Ta5Nb2Ni6 (R-3m)

The starting structure is a guess, made by putting other elements into another crystal's structure, and relaxing or resizing it with learned potentials.

Method
Structure relaxed by r2SCAN in our DFT code. Also run on that structure: the hybrid HSE06 (our DFT code). Relaxed separately: PBEsol (our DFT code) and the machine-learned potential PET-OMat-S.

Computing times, on virtual CPUs of a shared AMD EPYC server
Method | k-points | One run
r2SCAN (our DFT code) | 7×7×7 | 83 s on 1 CPU
r2SCAN (VASP) | 7×7×7 | not given
PBEsol (our DFT code) | 7×7×7 | 55 s on 1 CPU
mBEEF (VASP) | 7×7×7 | not given
r2SCAN (our DFT code, second run) | 7×7×7 | 62 s on 1 CPU
HSE06 (our DFT code) | 7×7×7 | 52 s on 16 CPUs
HISS (our DFT code) | 7×7×7 | 73 s on 16 CPUs
PET-OMat-S | n/a | under 1 s on 1 CPU
One run is the wall time to compute the 13-atom cell from scratch, at fixed geometry with those k-points, plus any analysis of its bands, orbitals and charges, which differs between methods.

The properties listed below are for a state with no moment on Ni. HSE06 tends to make a metal's bands too wide and its moments too large, so a GGA is often nearer to measurement. The density of states is a broadened average over interpolated bands, and can be 20% or more from the value at the Fermi level itself.

Structure
The crystal is trigonal (R-3m). Its primitive cell in extended XYZ format, in Å:
13
Lattice="4.8927 0 0 -2.4463 -4.2372 0 0 2.8248 -8.9414" pbc="T T T"
Ni 1.203 -0.694 -6.831
Ni 1.243 -0.718 -2.11
Ni 0 1.389 -6.831
Ni 2.446 -2.801 -2.11
Ni -1.203 -0.694 -6.831
Ni 3.649 -0.718 -2.11
Nb 2.446 1.412 -8.614
Nb 0 -2.825 -0.328
Ta 0 0 0
Ta 2.446 -1.412 -4.529
Ta 0 0 -4.412
Ta 2.446 1.412 -5.793
Ta 0 -2.825 -3.148

Properties
Property | r2SCAN | HSE06 | PBEsol | PET-OMat-S
Formation energy (eV/atom) | −0.259 | n/a | −0.286 | −0.268
Volume per atom (Å³) | 14.26 | n/a | 14.04 | 14.53
Bulk modulus (GPa) | n/a | n/a | 231 | 197
Density of states within 0.4 eV of E_F (states/eV per atom) | 0.92 | 0.71 | 0.96 | n/a
Shear modulus (GPa) | n/a | n/a | 104 | 84
Debye temperature from elasticity (K) | n/a | n/a | 388 | 351
Highest phonon at Γ (cm⁻¹) | n/a | n/a | 338 | 331

It has no band gap in r2SCAN, and the states at the Fermi level are mainly Ni d and Ta d. It has none in HSE06 or HISS either.

Stability
At 0 K, PBEsol finds no imaginary vibration at the zone centre.